Relaxed structures: amorphous SiO2/HfO2 with an oxide layer of 75% U and 25% Nd

Each slab has the added oxide between SiO2 below and HfO2 above. Learned potentials melted, quenched and relaxed it. DFT then relaxed only its middle, for up to 12 steps.

A slab (Hf24Nd2O117Si24U6), relaxed in r2SCAN:
173
Lattice="10.5 0 0 0 10.5 0 0 0 30" pbc="T T F"
O 0.84 8.941 5.044
O 9.098 7.178 5.286
O 3.725 9.862 5.307
O 5.346 7.885 5.363
O 8.989 4.465 5.548
O 6.382 10.398 5.497
O 1.665 0.791 5.61
O 8.192 1.866 5.703
O 4.191 5.452 5.739
Si 2.143 9.735 5.748
O 2.261 3.598 5.775
O 6.791 5.821 5.763
Si 9.937 8.491 5.823
Si 5.168 9.394 5.93
O 8.937 9.77 5.912
Si 8.383 5.905 6.033
Si 7.77 0.373 6.211
Si 5.375 6.476 6.161
Si 1.586 2.216 6.373
Si 9.028 3.075 6.4
O 0.037 2.566 6.579
Si 2.922 4.879 6.567
O 1.899 6.135 6.806
O 2.336 8.826 7.109
O 10.449 7.977 7.277
Si 1.474 7.513 7.585
O 5.347 9.317 7.559
O 8.534 5.994 7.658
O 7.542 0.557 7.807
O 2.355 1.893 7.759
O 5.153 6.781 7.758
O 8.458 3.424 7.898
O 3.437 4.273 7.998
Si 5.214 8.133 8.674
Si 2.932 2.97 8.812
Si 8.52 4.809 8.768
O 1.427 6.993 9.148
Si 8.234 0.724 9.29
O 9.62 1.592 9.299
O 6.71 8.054 9.295
O 10.028 4.937 9.372
O 1.485 3.219 9.582
O 9.498 7.446 9.706
O 4.031 8.455 9.675
O 3.974 2.443 9.929
Si 0.157 6.328 9.948
O 7.462 5.145 9.961
Si 8.126 8.206 10.02
O 8.554 9.763 9.981
Si 0.461 2.066 10.095
O 1.282 0.67 10.238
O 7.187 1.385 10.32
Si 3.603 8.352 11.237
Si 7.377 5.832 11.474
O 0.43 6.012 11.511
O 3.304 6.811 11.545
O 7.794 7.476 11.462
Si 3.997 2.411 11.589
O 0.091 2.583 11.608
O 2.287 9.205 11.602
Si 1.764 0.225 11.716
Si 6.956 1.381 11.935
O 2.951 1.258 12.139
O 5.474 1.982 12.12
O 5.913 5.681 12.081
O 4.835 8.902 12.098
O 3.634 3.852 12.174
O 8.55 5.193 12.361
O 6.998 10.335 12.565
O 0.454 0.229 12.708
O 8.177 2.129 12.694
Si 10.075 5.536 12.84
U 4.049 5.731 13.149
Si 5.837 9.336 13.3
U 10.164 2.114 13.548
Nd 8.81 8.741 13.495
O 10.47 4.185 13.678
O 2.267 5.673 13.79
O 10.08 6.83 13.809
O 6.704 8.112 13.88
O 5.119 10.107 14.514
O 4.83 4.822 14.731
O 3.855 7.557 14.694
O 9.357 1.258 14.99
O 1.583 1.684 15
O 0.016 9.275 14.965
Nd 1.46 7.452 15.242
Hf 4.526 8.913 16.007
O 8.086 9.055 15.996
O 2.645 9.614 16.031
U 2.752 1.208 16.482
O 3.291 3.036 16.551
O 2.588 5.942 16.641
U 9.634 9.75 16.73
U 4.262 5.185 16.799
O 4.523 0.459 17.104
O 5.147 7.381 17.233
O 0.188 7.897 17.229
O 0.365 3.945 17.297
O 5.738 4.185 17.316
O 0.582 0.397 17.35
O 4.056 5.369 18.897
O 9.373 9.515 18.89
O 9.413 5.817 18.98
O 1.625 2.112 19.076
O 9.509 2.134 19.064
O 4.282 2.277 19.127
U 0.147 4.01 19.088
O 4.212 9.268 19.062
O 6.719 9.294 19.081
O 6.765 2.199 19.181
O 1.453 5.842 19.163
O 6.607 5.79 19.297
Hf 0.256 7.5 19.286
Hf 5.526 7.616 19.286
O 1.427 9.26 19.326
Hf 5.382 0.518 19.387
Hf 5.557 3.912 19.521
Hf 0.305 0.534 19.558
Hf 8.146 2.2 20.643
Hf 8.121 5.84 20.612
Hf 8.082 9.303 20.629
Hf 2.929 2.265 20.669
O 9.326 4.024 20.735
Hf 2.852 5.704 20.66
O 4.061 7.374 20.688
O 9.291 7.616 20.718
Hf 2.912 9.179 20.663
O 4.041 0.479 20.88
O 9.304 0.472 20.97
O 1.524 3.968 21.014
O 4.092 4.014 20.984
O 6.738 0.488 21.074
O 6.854 3.971 21.115
O 1.546 7.461 21.114
O 6.785 7.591 21.079
O 1.552 0.559 21.16
O 2.682 2.251 22.78
O 7.93 2.262 22.772
O 7.934 5.748 22.771
O 2.684 5.757 22.779
O 7.928 9.25 22.771
O 2.68 9.253 22.779
O 0.156 2.255 22.966
O 5.404 2.255 22.966
O 0.159 5.756 22.971
O 5.407 5.754 22.964
O 0.154 9.255 22.965
O 5.403 9.255 22.967
Hf 1.273 0.505 23.262
Hf 6.52 0.505 23.255
Hf 1.276 4.005 23.262
Hf 6.527 4.005 23.257
Hf 1.275 7.506 23.264
Hf 6.523 7.505 23.254
Hf 3.942 2.253 24.362
Hf 9.189 2.254 24.355
Hf 3.944 5.753 24.36
Hf 9.188 5.752 24.358
Hf 3.938 9.253 24.363
Hf 9.187 9.253 24.355
O 2.647 0.503 24.734
O 7.897 0.506 24.72
O 2.653 4.006 24.732
O 7.9 4.006 24.733
O 2.65 7.506 24.735
O 7.898 7.502 24.724
O 5.09 0.504 24.787
O 10.337 0.504 24.784
O 5.094 4.004 24.785
O 10.341 4.003 24.786
O 5.092 7.503 24.783
O 10.339 7.506 24.787

A slab (Hf24Nd2O117Si24U6), relaxed in r2SCAN:
173
Lattice="10.5 0 0 0 10.5 0 0 0 30" pbc="T T F"
O 9.739 0.756 5.025
O 1.187 9.284 5.155
O 8.251 6.157 5.437
O 9.006 8.667 5.353
O 8.738 3.546 5.452
Si 10.173 9.781 5.612
O 2.245 6.961 5.812
O 3.973 8.956 5.754
O 6.047 0.08 5.87
Si 9.345 2.083 5.936
O 5.645 2.652 5.962
O 3.972 4.904 5.961
O 6.487 8.022 6.023
Si 2.411 8.58 6.027
Si 8.047 7.609 6.15
Si 8.325 4.835 6.374
Si 5.438 9.182 6.43
O 3.032 2.526 6.48
O 0.265 2.458 6.602
Si 4.377 3.445 6.593
Si 6.451 1.424 6.674
Si 2.793 5.747 6.74
O 8.058 1.578 6.796
Si 1.647 2.975 7.234
O 1.712 4.614 7.212
O 6.914 4.845 7.221
O 10.213 9.863 7.233
O 9.506 5.06 7.486
O 2.159 9.079 7.563
O 8.411 7.379 7.759
O 3.34 6.514 8.053
O 5.422 9.258 8.073
O 5.941 1.275 8.207
O 4.755 3.789 8.154
O 0.404 7.352 8.156
Si 0.667 8.96 8.176
Si 9.608 6.411 8.385
Si 6.05 4.673 8.602
O 1.731 2.239 8.664
Si 6.179 10.373 9.009
O 7.749 9.954 9.224
O 5.461 6.058 9.327
Si 3.921 6.602 9.526
O 1.134 9.38 9.63
O 6.909 3.97 9.746
O 9.435 6.083 9.969
O 3.063 0.443 10.079
O 3.638 8.141 10.095
Si 2.001 1.703 10.186
Si 2.615 9.388 10.365
O 5.612 0.188 10.494
O 3.093 5.577 10.457
Si 8.205 9.496 10.752
O 2.536 3.016 10.987
O 0.742 1.081 11.063
O 7.306 8.242 11.146
O 9.764 9.242 11.066
Si 7.113 3.855 11.345
Si 2.298 4.561 11.435
Si 9.68 5.378 11.441
O 0.718 4.88 11.462
O 7.952 0.349 11.643
O 8.705 4.06 11.556
Si 6.418 0.827 11.755
O 6.497 2.437 11.796
Si 0.48 10.098 11.755
O 1.951 9.335 11.858
O 6.293 4.946 12.272
O 9.313 6.262 12.764
O 2.935 4.848 12.899
Nd 6.957 7.242 13.031
O 5.806 0.122 13.072
O 0.053 10.19 13.325
O 4.326 2.703 13.375
U 4.724 4.362 13.883
O 8.193 8.986 13.929
O 4.955 6.194 14.424
Si 9.628 9.477 14.429
O 1.112 1.826 14.832
O 7.107 1.788 14.751
O 7.767 5.932 14.915
U 6.582 0.067 15.027
O 4.321 0.781 15.215
U 9.568 5.874 15.236
O 10.375 8.247 15.225
O 5.921 8.675 15.152
O 2.996 8.734 15.541
O 9.248 0.119 15.551
O 9.6 3.676 15.598
O 0.844 5.878 15.688
O 4.101 3.673 15.783
U 3.117 1.86 16.094
U 10.313 1.89 16.195
Hf 4.87 7.37 16.412
U 1.656 8.272 16.689
O 1.424 0.216 17.016
O 3.031 6.7 17.045
O 6.468 0.429 17.052
O 1.779 2.855 17.084
O 5.702 5.801 17.203
O 8.98 6.051 17.251
O 3.807 0.787 17.762
O 9.331 1.671 17.86
O 5.177 8.57 17.89
O 0.642 7.508 18.054
Hf 5.496 10.364 18.71
Nd 2.094 5.414 18.771
O 2.821 8.868 18.764
O 3.851 3.784 18.875
O 7.296 3.955 18.925
O 7.493 9.281 18.939
Hf 2.174 0.244 19.038
Hf 5.492 5.067 18.975
O 0 4.424 19.058
Hf 8.733 5.471 19.084
O 0.155 9.947 19.208
Hf 8.791 0.276 19.316
O 6.845 1.144 19.741
O 4.144 6.343 19.776
O 6.884 6.34 19.818
O 1.625 1.932 19.98
O 4.024 0.885 20.11
O 9.236 7.101 20.19
O 1.734 6.997 20.525
Hf 3.518 8.057 20.498
Hf 7.333 8.126 20.527
Hf 0.28 8.361 20.512
O 9.174 1.783 20.606
Hf 3.571 2.767 20.563
Hf 7.329 2.856 20.6
Hf 0.176 3.173 20.599
O 5.437 9.03 20.788
O 5.459 3.789 20.966
O 1.993 4.152 21.06
O 8.865 4.285 21.069
O 8.913 9.498 21.082
O 1.988 9.571 21.065
O 0.175 2.996 22.69
O 3.7 2.997 22.692
O 7.188 2.994 22.695
O 0.19 8.247 22.688
O 3.71 8.248 22.685
O 7.2 8.246 22.69
O 0.191 0.275 22.881
O 3.695 0.276 22.879
O 7.194 0.276 22.888
O 0.192 5.522 22.888
O 3.698 5.523 22.889
O 7.194 5.525 22.894
Hf 1.943 4.416 23.172
Hf 5.446 4.41 23.181
Hf 8.94 4.41 23.179
Hf 1.944 9.665 23.165
Hf 5.446 9.661 23.169
Hf 8.942 9.661 23.172
Hf 0.187 1.748 24.273
Hf 3.692 1.746 24.274
Hf 7.19 1.748 24.281
Hf 0.196 6.999 24.274
Hf 3.701 7.001 24.273
Hf 7.198 7.001 24.28
O 1.934 3.046 24.64
O 1.951 8.299 24.637
O 5.451 8.298 24.648
O 1.941 0.607 24.691
O 5.437 0.601 24.696
O 8.943 0.601 24.698
O 5.44 3.044 24.658
O 8.933 3.045 24.656
O 1.947 5.86 24.697
O 5.445 5.856 24.705
O 8.949 5.854 24.703
O 8.947 8.297 24.651

A slab (Hf24Nd2O117Si24U6), relaxed in r2SCAN:
173
Lattice="10.5 0 0 0 10.5 0 0 0 30" pbc="T T F"
O 8.508 2.124 5.213
O 8 7.351 5.224
O 0.157 7.94 5.181
O 2.84 7.321 5.263
O 0.565 1.267 5.368
O 5.411 6.386 5.428
O 2.162 9.77 5.377
O 5.884 2.443 5.453
O 3.276 1.653 5.584
O 7.429 4.682 5.581
O 9.048 9.944 5.579
Si 9.534 1 5.846
Si 1.643 8.293 5.76
Si 9.2 8.319 5.83
Si 7.337 3.072 5.887
Si 6.974 6.236 5.9
Si 1.981 0.748 5.993
Si 3.934 6.487 6.122
O 3.195 5.057 6.348
Si 4.66 1.943 6.402
O 4.979 0.571 7.218
O 9.583 1.3 7.45
O 9.196 7.953 7.433
O 1.437 8.235 7.357
O 7.467 2.858 7.495
O 4.41 3.12 7.492
O 7.012 6.582 7.501
O 1.915 0.639 7.638
Si 3.121 4.091 7.635
O 4.149 7.168 7.564
O 1.792 3.168 7.767
O 7.395 0.229 8.065
Si 8.22 1.629 8.253
Si 5.835 0.018 8.471
Si 8.152 7.243 8.461
Si 1.863 1.843 8.73
O 0.914 6.171 8.915
Si 1.334 7.759 8.899
O 5.314 9.042 8.916
O 3.462 4.901 8.976
O 8.815 5.917 9.124
Si 4.345 7.718 9.054
O 5.585 1.16 9.604
O 2.823 8.028 9.591
O 10.197 3.741 9.681
Si 10.209 5.361 9.702
O 8.049 8.295 9.71
O 0.218 8.607 9.708
O 0.696 1.348 9.756
O 7.953 2.258 9.772
O 2.943 2.287 9.891
O 5.916 3.915 9.857
O 5.016 6.554 10.037
Si 4.653 4.937 10.079
Si 6.362 2.401 10.315
O 9.091 0.174 10.367
Si 9.324 9.078 10.426
U 9.947 2.08 11.118
O 10.404 5.737 11.267
Si 2.986 2.993 11.394
O 3.987 4.274 11.401
O 4.629 9.715 11.706
O 1.503 3.658 11.786
O 6.287 2.046 11.87
O 9.454 8.784 12.034
O 2.34 6.276 12.135
Si 1.104 5.249 12.252
O 3.417 1.877 12.439
O 9.034 3.082 12.39
O 1.504 9.077 12.379
O 10.426 0.695 12.66
U 3.185 8.128 12.905
U 5.031 0.555 12.977
Si 0.034 9.591 12.979
O 4.774 7.406 13.521
O 0.43 5.213 13.707
O 3.614 9.895 13.948
O 5.763 1.463 14.422
Nd 8.447 4.46 14.494
O 9.029 6.792 14.526
O 10.478 9.184 14.53
O 6.644 5.544 14.646
O 2.14 7.396 14.613
U 0.28 6.909 15.178
O 5.854 9.243 15.375
Hf 5.947 7.103 15.587
O 8.21 10.38 16.054
O 1.871 5.033 16.24
O 9.875 4.976 16.202
U 6.393 0.387 16.442
O 4.271 6.374 16.376
O 4.43 1.005 16.846
O 7.168 2.113 16.883
O 0.468 2.602 16.924
Nd 10.364 10.264 16.923
Si 0.589 4.214 16.984
Si 3.327 5.239 17.026
O 7.236 7.316 16.983
O 0.516 7.822 16.951
O 3.963 3.751 17.128
O 1.539 0.498 18.452
O 0.733 4.585 18.545
O 2.945 5.817 18.509
U 4.168 2.198 18.574
O 6.01 0.869 18.727
O 9.244 0.994 18.69
O 9.423 8.945 18.726
O 5.68 8.755 18.817
O 5.863 3.433 18.906
O 5.716 6.219 18.917
O 9.251 6.391 18.861
O 9.114 3.475 18.964
Hf 7.436 7.363 19.01
O 2.302 8.431 18.994
Hf 0.395 2.289 19.102
O 2.395 2.937 19.109
Hf 0.416 7.52 19.122
Hf 7.557 2.251 19.21
Hf 4.097 7.428 19.336
O 3.914 0.709 20.077
Hf 2.122 10.1 20.243
Hf 2.267 4.746 20.315
Hf 9.366 4.948 20.328
Hf 5.771 4.848 20.427
Hf 5.8 10.062 20.356
Hf 9.261 10.181 20.383
O 7.547 5.965 20.567
O 0.711 6.117 20.56
O 0.468 0.845 20.665
O 7.538 0.786 20.652
O 4.079 3.502 20.74
O 7.518 8.741 20.691
O 0.523 3.523 20.838
O 3.945 6.053 20.779
O 0.445 8.783 20.773
O 7.458 3.475 20.864
O 4.072 8.815 20.855
O 2.269 4.646 22.48
O 9.268 4.647 22.476
O 5.766 4.653 22.478
O 2.27 9.895 22.479
O 5.767 9.902 22.476
O 9.264 9.898 22.477
O 2.267 2.117 22.672
O 5.766 2.125 22.67
O 9.268 2.12 22.672
O 2.267 7.367 22.674
O 5.767 7.375 22.677
O 9.267 7.37 22.667
Hf 0.518 3.234 22.962
Hf 4.016 3.238 22.961
Hf 7.517 3.239 22.959
Hf 0.518 8.484 22.959
Hf 4.016 8.487 22.963
Hf 7.518 8.489 22.96
Hf 2.266 0.648 24.064
Hf 9.265 0.649 24.062
Hf 5.766 0.652 24.06
Hf 2.266 5.898 24.065
Hf 5.766 5.901 24.065
Hf 9.266 5.9 24.059
O 0.517 4.604 24.433
O 4.018 4.606 24.436
O 7.517 4.606 24.433
O 0.515 9.854 24.43
O 4.018 9.856 24.437
O 7.517 9.857 24.435
O 0.517 1.796 24.491
O 4.016 1.798 24.488
O 7.516 1.799 24.485
O 0.514 7.047 24.488
O 4.015 7.047 24.492
O 7.52 7.049 24.487

A slab (Hf24Nd2O117Si24U6), relaxed in r2SCAN:
173
Lattice="10.5 0 0 0 10.5 0 0 0 31" pbc="T T F"
O 2.934 7.616 5.449
O 2.021 5.082 5.603
O 2.283 10.496 5.817
O 10.009 3.853 5.968
O 4.697 5.555 6.007
Si 3.159 6.142 6.133
O 1.854 2.555 6.222
O 7.084 4.106 6.223
Si 2.674 8.983 6.331
Si 1.091 3.98 6.401
O 6.705 0.15 6.582
Si 2.622 1.268 6.801
O 4.266 1.364 6.789
Si 8.585 3.684 6.814
O 9.384 10.019 6.778
Si 6.032 5.204 6.897
O 4.204 9.258 6.908
Si 5.177 0.056 7.188
O 8.49 2.088 7.158
O 6.965 6.523 7.151
O 1.292 8.655 7.162
Si 8.154 0.487 7.309
O 9.471 7.399 7.381
Si 10.236 8.835 7.574
O 2.877 6.383 7.72
O 1.141 4.42 7.967
O 8.774 4.814 7.995
Si 8.352 6.4 8.013
O 2.164 1.002 8.361
O 5.543 4.683 8.371
Si 2.068 5.465 8.784
O 5.476 10.496 8.751
O 8.065 0.122 8.887
O 10.206 9.215 9.154
O 4.915 2.539 9.379
Si 4.735 4.119 9.611
O 3.176 4.62 9.616
O 1.074 6.404 9.592
O 8.024 6.653 9.584
Si 5.139 1.049 9.915
Si 2.231 0.927 10.038
Si 9.018 9.952 10.016
O 3.731 0.672 10.575
O 1.699 2.332 10.701
O 1.555 10.119 10.741
O 8.227 8.84 10.871
O 6.284 0.94 11.024
O 5.344 4.578 11.019
Si 8.341 7.246 11.049
O 9.492 0.521 11.151
Si 0.847 6.403 11.184
O 9.814 6.742 11.52
O 1.047 4.853 11.64
O 1.887 7.536 11.705
Si 1.767 3.409 11.946
Si 1.663 9.14 12.044
O 7.376 6.805 12.282
O 3.289 3.69 12.402
O 5.418 9.29 12.42
Si 6.115 0.213 12.465
O 8.745 2.522 12.498
Si 4.601 4.689 12.47
Si 8.977 0.874 12.662
O 4.284 6.22 12.789
O 0.262 9.117 12.816
O 7.619 0.089 13.017
O 2.833 9.532 13.096
O 0.876 2.843 13.18
O 5.356 1.304 13.433
O 5.595 4.008 13.54
Hf 4.331 8.072 13.576
U 9.508 3.807 13.832
Si 7.5 6.943 13.913
O 9.743 0.659 14.086
O 10.477 5.254 14.287
Si 5.831 2.645 14.389
O 8.678 7.961 14.39
O 7.99 5.503 14.531
O 6.099 7.492 14.559
O 7.424 2.643 14.748
Hf 10.245 9.206 14.699
Nd 3.398 0.707 14.965
O 2.979 7.245 15.024
O 4.536 9.33 15.255
O 4.798 2.402 15.572
O 10.013 3.128 15.748
O 2.117 4.856 15.656
O 0.294 7.41 15.911
O 1.305 10.016 15.886
Nd 8.343 1.397 16.443
O 9.326 9.723 16.537
U 9.133 6.34 16.563
Hf 5.851 8.55 16.607
O 2.355 1.999 16.727
U 2.454 6.463 16.673
O 7.41 7.245 16.701
O 6.524 10.426 16.75
U 1.226 3.36 17.204
O 8.229 4.812 17.395
O 0.386 5.034 17.541
O 4.171 7.593 17.487
O 10.498 1.328 17.727
U 0.45 9.847 17.822
O 3.023 4.67 17.864
O 1.815 8.287 17.889
O 9.506 7.347 18.313
O 7.247 2.06 18.405
O 4.218 0.509 18.663
O 6.714 8.891 18.705
Hf 6.178 0.39 18.849
O 5.803 4.378 19.013
O 1.678 2.941 19.44
U 7.549 4.04 19.381
O 9.558 9.923 19.45
O 1.831 6.341 19.493
O 9.37 3.415 19.557
Hf 3.121 8.092 19.622
O 1.748 10.046 19.674
Hf 3.34 4.739 19.848
Hf 8.266 8.143 19.779
O 4.355 6.437 19.88
Hf 3.068 1.38 20.009
O 7.373 6.333 20.021
O 4.224 3.041 20.531
O 4.707 8.812 20.637
O 6.558 0.452 20.752
O 10.053 8.035 21.018
Hf 0.248 3.015 21.142
Hf 0.665 6.383 21.181
Hf 5.737 6.995 21.233
Hf 0.103 10.107 21.311
O 1.975 4.603 21.393
O 1.508 1.285 21.452
O 7.154 3.867 21.517
O 2.343 7.796 21.487
O 3.995 0.827 21.642
O 9.519 1.299 21.644
O 9.873 4.801 21.65
O 7.22 8.493 21.566
Hf 5.52 10.029 22.248
O 4.556 5.223 22.302
Hf 5.4 3.197 22.374
O 6.948 6.342 22.804
O 4.92 7.905 22.996
O 1.393 9.714 22.994
O 6.306 1.597 23.086
O 1.028 3.07 23.12
O 1.247 6.329 23.134
O 9.404 9.689 23.118
Hf 2.604 1.077 23.256
Hf 8.21 0.935 23.409
O 3.652 2.896 23.409
Hf 2.547 4.69 23.434
Hf 8.243 4.757 23.374
O 9.29 6.548 23.372
Hf 2.835 8.114 23.443
O 8.899 2.853 23.613
O 3.831 10.038 23.681
Hf 7.906 8.057 23.779
O 6.903 9.851 23.777
O 6.334 4.27 24.154
Hf 5.461 6.134 24.233
O 3.465 6.281 24.494
Hf 0.211 9.787 24.707
Hf 0.035 2.902 24.814
Hf 0.15 6.44 24.833
O 1.423 1.119 24.919
O 9.419 0.937 25.101
O 1.416 4.545 25.142
O 1.504 8.165 25.073
O 9.44 4.728 25.154
O 6.736 7.261 25.184
O 9.477 8.198 25.258

A slab (Hf24Nd2O117Si24U6), relaxed in r2SCAN:
173
Lattice="10.5 0 0 0 10.5 0 0 0 31" pbc="T T F"
O 0.076 7.246 5.492
O 2.615 6.814 5.668
O 7.717 6.801 6.022
O 3.907 4.44 6.073
O 1.752 9.341 6.134
O 5.443 2.107 6.159
O 6.523 4.466 6.21
Si 1.427 7.761 6.244
O 3.986 0.092 6.319
O 5.176 6.732 6.311
Si 9.23 7.217 6.422
Si 3.738 6.014 6.501
O 6.92 10.473 6.505
Si 5.208 3.607 6.636
O 9.103 8.836 6.607
Si 5.449 0.635 6.838
Si 6.545 5.991 6.778
Si 2.524 10.424 7.066
O 1.488 1.186 7.292
Si 8.323 10.082 7.275
O 9.348 0.839 7.477
O 10.342 3.313 7.506
O 9.539 5.99 7.466
O 1.266 7.563 7.861
Si 0.108 1.765 7.986
O 3.376 6.123 8.086
O 5.057 3.62 8.252
Si 10.142 4.735 8.286
O 6.45 5.825 8.428
O 5.37 0.556 8.458
O 2.964 9.984 8.585
O 7.96 9.428 8.702
O 1.083 5.178 8.897
Si 2.001 6.512 8.857
Si 5.653 4.68 9.316
Si 4.172 0.146 9.463
O 0.232 1.381 9.562
O 9.202 4.507 9.578
O 8.468 6.998 9.922
Si 8.349 8.607 10.042
O 4.324 4.956 10.229
O 2.525 6.967 10.308
O 6.838 4.61 10.436
O 3.801 1.393 10.47
O 9.726 9.381 10.483
O 4.65 9.472 10.458
Si 8.279 5.446 10.552
Si 10.093 0.456 10.743
O 8.674 1.215 11.046
Si 3.748 6.175 11.128
O 7.16 8.848 11.121
O 5.087 7.102 11.281
Si 5.6 8.608 11.414
O 6.033 0.966 11.735
Si 4.505 1.543 11.937
O 0.654 0.421 11.959
Si 7.525 1.481 12.111
O 8.688 5.556 12.092
O 7.353 3.045 12.501
O 4.699 3.057 12.517
O 3.088 5.826 12.532
O 5.441 8.974 13.009
O 3.663 0.696 13.056
Si 6.027 3.452 13.381
O 7.983 0.656 13.468
Hf 1.625 0.43 13.623
O 2.729 8.872 13.934
O 6.125 4.92 14.033
Nd 1.63 6.572 13.986
O 9.896 7.59 14.148
O 1.14 2.234 14.164
Nd 8.572 5.582 14.307
O 6.174 2.345 14.607
O 0.305 4.764 14.598
U 4.459 9.483 14.688
O 9.041 2.924 14.767
O 0.47 9.938 14.847
Si 0.178 3.2 15.031
Si 10.018 8.72 15.325
U 7.78 1.272 15.37
O 3.341 6.316 15.493
O 6.213 10.204 15.509
O 5.496 7.717 15.688
O 8.634 9.566 15.713
O 3.491 0.243 15.818
U 4.97 5.529 16.032
O 4 3.759 16.076
O 7.961 6.897 16.37
O 0.359 2.829 16.576
O 0.091 7.847 16.588
O 6.417 4.494 16.825
Hf 7.078 8.641 16.765
O 8.43 1.566 17.111
O 5.726 1.833 17.182
U 3.947 2.017 17.436
O 9.339 4.887 17.452
O 2.133 4.939 17.869
Hf 9.439 6.798 17.88
O 2.276 1.979 18.008
Hf 9.691 3.079 18.127
O 5.745 9.317 18.058
O 5.307 6.107 18.213
O 8.526 8.697 18.368
O 4.355 3.729 19.119
U 6.218 4.665 19.137
O 7.696 3.28 19.248
O 10.186 1.356 19.366
O 7.701 6.142 19.402
O 0.364 6.59 19.411
O 4.345 1.188 19.484
O 0.355 3.751 19.635
U 2.068 5.005 19.677
O 7.454 0.525 19.788
O 3.511 6.489 19.779
Hf 5.61 10.12 19.804
Hf 9.266 10.073 19.765
O 0.765 9.326 20.019
O 3.64 9.302 20.15
Si 2.17 9.62 20.783
O 5.98 8.482 20.954
Hf 0.358 2.23 21.142
O 2.359 3.125 21.096
O 5.925 3.324 21.134
O 9.014 8.494 21.06
Hf 7.599 2.081 21.197
Hf 4.201 2.279 21.163
Hf 7.539 7.081 21.216
Hf 0.278 7.401 21.237
Hf 4.167 7.521 21.251
O 2.128 0.554 21.548
O 5.721 6.024 21.543
O 9.297 0.613 21.642
O 9.185 3.159 21.563
O 1.819 5.733 21.566
O 5.631 0.762 21.689
O 9.241 6.066 21.721
O 2.174 8.316 21.779
O 0.449 1.816 23.306
O 3.939 1.816 23.306
O 7.445 1.811 23.304
O 0.452 7.063 23.287
O 3.935 7.064 23.289
O 7.445 7.058 23.285
O 0.447 4.534 23.499
O 3.947 4.535 23.499
O 7.446 4.529 23.49
O 0.45 9.788 23.489
O 3.945 9.788 23.489
O 7.447 9.784 23.483
Hf 2.197 0.407 23.787
Hf 5.697 0.402 23.782
Hf 9.198 0.401 23.782
Hf 5.697 5.646 23.773
Hf 9.197 5.645 23.773
Hf 2.196 5.651 23.778
Hf 0.447 3.064 24.894
Hf 3.947 3.065 24.893
Hf 7.447 3.062 24.89
Hf 0.449 8.311 24.874
Hf 3.945 8.313 24.875
Hf 7.447 8.31 24.869
O 5.695 7.017 25.24
O 9.198 7.014 25.241
O 2.196 1.769 25.269
O 5.697 1.766 25.259
O 9.197 1.764 25.262
O 2.197 4.214 25.312
O 5.7 4.211 25.312
O 9.193 4.209 25.311
O 2.195 7.019 25.252
O 2.197 9.461 25.306
O 5.699 9.457 25.301
O 9.196 9.454 25.299
